Relaxed surfaces of Ni2SiGe (Pmn21)

Miller indices refer to the conventional cell with roughly a = 3.4 Å, b = 5.2 Å, c = 5.7 Å. A slab's termination, or an adsorbate's site, needn't be the most stable one. Unless it was free, the lattice is the bulk crystal's, which may come from another functional.

A (101) slab (8 Ge, 16 Ni and 8 Si atoms), relaxed in r2SCAN with the first 12 atoms held:
32
Lattice="5.2596 0 0 0 6.6111 0 0 0 24.5986" pbc="T T F"
Ni 1.22 0.804 10.673
Ni 4.04 4.109 10.673
Ni 3.974 1.394 11.023
Ni 1.286 4.7 11.023
Si 0.344 2.736 11.816
Si 4.915 6.042 11.816
Ge 2.291 1.066 12.783
Ge 2.968 4.371 12.783
Ni 4.04 2.397 13.57
Ni 1.22 5.702 13.57
Ni 1.286 2.987 13.919
Ni 3.974 6.293 13.919
Ge 3.017 0.93 7.043
Ge 2.243 4.236 7.043
Ni 1.293 2.257 7.964
Ni 3.966 5.562 7.964
Ni 3.922 2.914 8.184
Ni 1.338 6.219 8.184
Si 4.907 0.95 8.837
Si 0.353 4.256 8.837
Ge 2.32 2.766 9.942
Ge 2.94 6.071 9.942
Si 0.323 1.033 14.673
Si 4.936 4.338 14.673
Ge 2.952 2.802 15.752
Ge 2.308 6.108 15.752
Ni 4.068 0.836 16.459
Ni 1.191 4.142 16.459
Ni 1.249 1.485 16.678
Ni 4.011 4.79 16.678
Si 4.864 2.815 17.44
Si 0.396 6.121 17.44

A (001) slab (12 Ge, 24 Ni and 12 Si atoms), relaxed in r2SCAN with the first 20 atoms held:
48
Lattice="5.2596 0 0 0 6.7294 0 0 0 30.1065" pbc="T T F"
Ge 2.968 1.682 11.735
Ge 2.968 5.047 11.735
Si 4.915 0 12.681
Si 4.915 3.365 12.681
Ni 1.22 1.682 13.281
Ni 1.22 5.047 13.281
Ni 3.974 1.682 13.967
Ni 3.974 5.047 13.967
Ge 2.291 0 14.58
Ge 2.291 3.365 14.58
Si 0.344 1.682 15.526
Si 0.344 5.047 15.526
Ni 4.04 0 16.127
Ni 4.04 3.365 16.127
Ni 1.286 0 16.813
Ni 1.286 3.365 16.813
Ge 2.968 1.682 17.426
Ge 2.968 5.047 17.426
Si 4.915 0 18.372
Si 4.915 3.365 18.372
Si 0.134 3.362 7.062
Si 4.684 6.728 7.386
Ni 1.121 1.45 7.726
Ni 1.121 5.276 7.724
Ni 3.974 1.978 8.206
Ni 3.973 4.747 8.202
Ge 2.544 6.727 8.748
Ge 2.172 3.364 8.806
Si 0.286 1.707 9.863
Si 0.284 5.022 9.861
Ni 4.066 0.002 10.461
Ni 4.01 3.363 10.454
Ni 1.289 3.366 11.112
Ni 1.289 6.728 11.081
Ni 1.214 1.682 18.976
Ni 1.224 5.047 18.962
Ni 3.991 1.683 19.647
Ni 3.952 5.046 19.634
Ge 2.322 0.009 20.243
Ge 2.32 3.356 20.243
Si 0.438 1.683 21.312
Si 5.184 5.049 21.496
Ni 3.971 0.292 21.89
Ni 3.972 3.077 21.886
Ni 1.378 3.615 22.354
Ni 1.378 6.482 22.353
Ge 3.135 5.049 23.075
Ge 2.49 1.684 23.153

A (011) slab (6 Ge, 12 Ni and 6 Si atoms), relaxed in r2SCAN with the first 10 atoms held:
24
Lattice="3.3647 0 0 0 7.7492 0 0 0 24.78" pbc="T T F"
Si 1.682 7.027 10.065
Ge 0 1.294 10.853
Si 0 4.47 11.49
Ni 0 6.721 11.629
Ni 1.682 2.886 11.672
Ni 1.682 5.091 13.047
Ni 0 1.345 13.186
Ge 1.682 7.413 13.281
Si 1.682 2.848 13.927
Ge 0 4.864 14.715
Ge 0 5.358 7
Si 0 0.808 7.675
Ni 1.682 7.011 7.843
Ni 0 3.088 7.901
Ni 1.682 1.497 9.173
Ge 1.682 3.838 9.351
Ni 0 5.518 9.378
Si 0 0.313 15.4
Ni 1.682 6.451 15.443
Ni 0 2.574 15.506
Ni 1.682 0.901 16.808
Ni 0 4.966 17.011
Ge 1.682 3.232 17.25
Si 1.682 6.493 17.689

A (111) slab (10 Ge, 20 Ni and 10 Si atoms), relaxed in r2SCAN with the first 15 atoms held:
40
Lattice="6.2438 0 0 1.8132 6.3576 0 0 0 25.8836" pbc="T T F"
Ni 4.551 1.318 10.704
Ge 7.838 5.872 10.858
Si 2.327 0.525 10.95
Ni 5.514 5.096 11.041
Si 3.814 3.538 11.282
Ni 1.59 3.82 12.064
Ni 0.628 1.271 12.338
Ge 4.548 1.592 13.068
Ni 2.738 0.055 13.241
Ge 6.024 4.608 13.395
Si 2.327 5.619 13.487
Ni 3.7 3.832 13.578
Si 2.001 2.275 13.819
Ni 6.021 2.556 14.601
Ni 5.059 0.007 14.875
Ni 5.142 6.144 7.286
Ni 4.032 3.679 7.661
Ge 1.764 4.077 7.836
Ge 1.486 0.719 8.157
Si 4.102 1.588 8.331
Ni 6.248 2.469 8.345
Ni 7.364 6.244 8.6
Si 5.66 4.665 8.793
Ni 3.355 5.078 9.563
Ni 2.457 2.504 9.737
Ge 6.394 2.826 10.583
Ge 2.735 0.357 15.643
Ni 2.734 5.166 15.781
Ge 4.23 3.392 15.953
Si 6.778 4.365 16.013
Ni 1.917 2.59 16.119
Si 6.474 1.002 16.318
Ni 4.23 1.347 17.142
Ni 5.131 5.18 17.434
Ni 7.236 4.02 18.224
Ge 2.965 5.522 18.316
Ni 6.549 1.496 18.475
Si 5.045 3.149 18.494
Ge 2.521 2.341 18.592
Si 6.825 6.187 18.666
